Relaxed structures: Pnma SnS(100) on F-43m CdTe(110)

5 cells of SnS(100) on 3 of CdTe(110), with [001] along [1-10]; the film is strained by +4.3% and −1.2% in the plane and −1.0% along its normal. The learned potential PET-MAD placed the film on the substrate, for up to three pairs of terminations. DFT then relaxed up to 6 Å on each side of the interface, with the rest of the substrate held and the rest of the film rigid, and the same atoms of each slab alone.

The interface (30 Cd, 40 S, 40 Sn and 30 Te atoms), relaxed in r2SCAN+rVV10:
140
Lattice="4.6152 0 0 0 19.5807 0 0 0 57.6" pbc="T T F"
Te 4.613 5.041 6.949
Te 4.613 11.568 6.949
Te 4.613 18.095 6.949
Cd 2.304 3.733 7.755
Cd 2.304 10.26 7.755
Cd 2.304 16.787 7.755
Cd 4.614 6.459 9.369
Cd 4.614 12.986 9.369
Cd 4.614 19.512 9.369
Te 2.305 1.579 9.497
Te 2.305 8.105 9.497
Te 2.305 14.632 9.497
Cd 2.308 3.264 11.759
Te 0 4.895 11.759
Cd 2.308 9.79 11.759
Te 0 11.422 11.759
Cd 2.308 16.317 11.759
Te 0 17.949 11.759
Cd 0 0 14.067
Te 2.308 1.632 14.067
Cd 0 6.527 14.067
Te 2.308 8.159 14.067
Cd 0 13.054 14.067
Te 2.308 14.686 14.067
Cd 2.308 3.264 16.375
Te 0 4.895 16.375
Cd 2.308 9.79 16.375
Te 0 11.422 16.375
Cd 2.308 16.317 16.375
Te 0 17.949 16.375
Cd 0 0 18.682
Te 2.308 1.632 18.682
Cd 0 6.527 18.682
Te 2.308 8.159 18.682
Cd 0 13.054 18.682
Te 2.308 14.686 18.682
Cd 2.308 3.264 20.99
Te 0 4.895 20.99
Cd 2.308 9.79 20.99
Te 0 11.422 20.99
Cd 2.308 16.317 20.99
Te 0 17.949 20.99
Cd 0 0 23.298
Te 2.308 1.632 23.298
Cd 0 6.527 23.298
Te 2.308 8.159 23.298
Cd 0 13.054 23.298
Te 2.308 14.686 23.298
Cd 2.302 3.211 25.638
Te 4.612 4.845 25.551
Te 0.007 11.428 25.625
Te 0.006 17.909 25.577
Cd 2.312 9.771 25.654
Cd 2.312 16.25 25.661
Cd 0.049 6.946 27.344
Cd 0.018 0.442 27.375
Cd 0.05 13.42 27.593
Te 2.328 1.812 28.043
Te 2.356 8.293 28.046
Te 2.357 14.881 28.088
Sn 0.63 4.466 31.115
Sn 0.589 8.398 31.134
Sn 0.656 12.326 31.092
Sn 0.617 16.215 31.105
Sn 0.611 0.563 31.158
S 2.334 6.437 31.486
S 2.334 10.366 31.468
S 2.345 18.183 31.452
S 2.332 2.514 31.572
S 2.343 14.258 31.554
S 0.028 12.307 33.609
S 0.03 0.554 33.694
S 0.028 4.482 33.651
S 0.028 8.404 33.697
S 0.035 16.224 33.668
Sn 2.913 6.44 34.041
Sn 2.907 10.358 34.03
Sn 2.912 18.172 34.025
Sn 2.924 2.524 34.101
Sn 2.932 14.267 34.086
Sn 1.64 0.566 36.662
Sn 1.64 4.482 36.662
Sn 1.64 8.399 36.662
Sn 1.64 12.315 36.662
Sn 1.64 16.231 36.662
S 4.527 2.517 37.013
S 4.527 6.434 37.013
S 4.527 10.35 37.013
S 4.527 14.266 37.013
S 4.527 18.182 37.013
S 2.222 0.56 39.246
S 2.222 4.476 39.246
S 2.222 8.393 39.246
S 2.222 12.309 39.246
S 2.222 16.225 39.246
Sn 3.947 2.523 39.599
Sn 3.947 6.439 39.599
Sn 3.947 10.356 39.599
Sn 3.947 14.272 39.599
Sn 3.947 18.188 39.599
Sn 0.598 0.57 42.187
Sn 0.598 4.486 42.187
Sn 0.598 8.402 42.187
Sn 0.598 12.319 42.187
Sn 0.598 16.235 42.187
S 2.324 2.534 42.541
S 2.324 6.45 42.541
S 2.324 10.366 42.541
S 2.324 14.282 42.541
S 2.324 18.198 42.541
S 0.017 0.575 44.769
S 0.017 4.491 44.769
S 0.017 8.407 44.769
S 0.017 12.323 44.769
S 0.017 16.239 44.769
Sn 2.905 2.524 45.124
Sn 2.905 6.44 45.124
Sn 2.905 10.357 45.124
Sn 2.905 14.273 45.124
Sn 2.905 18.189 45.124
Sn 1.681 0.571 47.746
Sn 1.681 4.487 47.746
Sn 1.681 8.403 47.746
Sn 1.681 12.319 47.746
Sn 1.681 16.235 47.746
S 4.562 2.529 48.099
S 4.562 6.445 48.099
S 4.562 10.361 48.099
S 4.562 14.277 48.099
S 4.562 18.194 48.099
S 2.268 0.573 50.288
S 2.268 4.489 50.288
S 2.268 8.405 50.288
S 2.268 12.321 50.288
S 2.268 16.238 50.288
Sn 4.003 2.531 50.653
Sn 4.003 6.447 50.653
Sn 4.003 10.363 50.653
Sn 4.003 14.28 50.653
Sn 4.003 18.196 50.653

The strained slab of Pnma SnS(100) alone (40 S and 40 Sn atoms), relaxed in r2SCAN+rVV10:
80
Lattice="4.6152 0 0 0 19.5807 0 0 0 33.6" pbc="T T F"
Sn 0.622 0.564 7.053
Sn 0.622 4.48 7.054
Sn 0.623 8.396 7.053
Sn 0.623 12.312 7.053
Sn 0.622 16.229 7.053
S 2.351 2.522 7.409
S 2.352 6.438 7.409
S 2.352 10.355 7.409
S 2.352 14.271 7.409
S 2.352 18.187 7.409
S 0.057 0.566 9.593
S 0.057 4.482 9.593
S 0.057 8.398 9.593
S 0.057 12.314 9.592
S 0.057 16.23 9.592
Sn 2.938 2.524 9.957
Sn 2.938 6.44 9.957
Sn 2.938 10.357 9.957
Sn 2.938 14.272 9.957
Sn 2.938 18.188 9.957
Sn 1.694 0.57 12.571
Sn 1.694 4.486 12.571
Sn 1.694 8.402 12.571
Sn 1.694 12.319 12.571
Sn 1.694 16.235 12.571
S 4.581 2.521 12.922
S 4.581 6.438 12.922
S 4.581 10.354 12.922
S 4.581 14.27 12.922
S 4.581 18.186 12.922
S 2.276 0.564 15.155
S 2.276 4.48 15.155
S 2.276 8.396 15.155
S 2.276 12.313 15.155
S 2.276 16.229 15.155
Sn 4.001 2.527 15.508
Sn 4.001 6.443 15.508
Sn 4.001 10.36 15.508
Sn 4.001 14.276 15.508
Sn 4.001 18.192 15.508
Sn 0.652 0.574 18.096
Sn 0.652 4.49 18.096
Sn 0.652 8.406 18.096
Sn 0.652 12.322 18.096
Sn 0.652 16.239 18.096
S 2.379 2.538 18.45
S 2.379 6.454 18.45
S 2.379 10.37 18.45
S 2.379 14.286 18.45
S 2.379 18.202 18.45
S 0.071 0.579 20.678
S 0.071 4.495 20.678
S 0.071 8.411 20.678
S 0.071 12.327 20.678
S 0.071 16.243 20.678
Sn 2.96 2.528 21.032
Sn 2.96 6.444 21.032
Sn 2.96 10.361 21.032
Sn 2.96 14.277 21.032
Sn 2.96 18.193 21.032
Sn 1.735 0.575 23.654
Sn 1.735 4.491 23.654
Sn 1.735 8.407 23.654
Sn 1.735 12.323 23.654
Sn 1.735 16.239 23.654
S 0.002 2.533 24.008
S 0.002 6.449 24.008
S 0.002 10.365 24.008
S 0.002 14.281 24.008
S 0.002 18.198 24.008
S 2.322 0.577 26.196
S 2.322 4.493 26.196
S 2.322 8.409 26.196
S 2.322 12.325 26.196
S 2.322 16.242 26.196
Sn 4.058 2.535 26.561
Sn 4.058 6.451 26.561
Sn 4.058 10.367 26.561
Sn 4.058 14.284 26.561
Sn 4.058 18.2 26.561
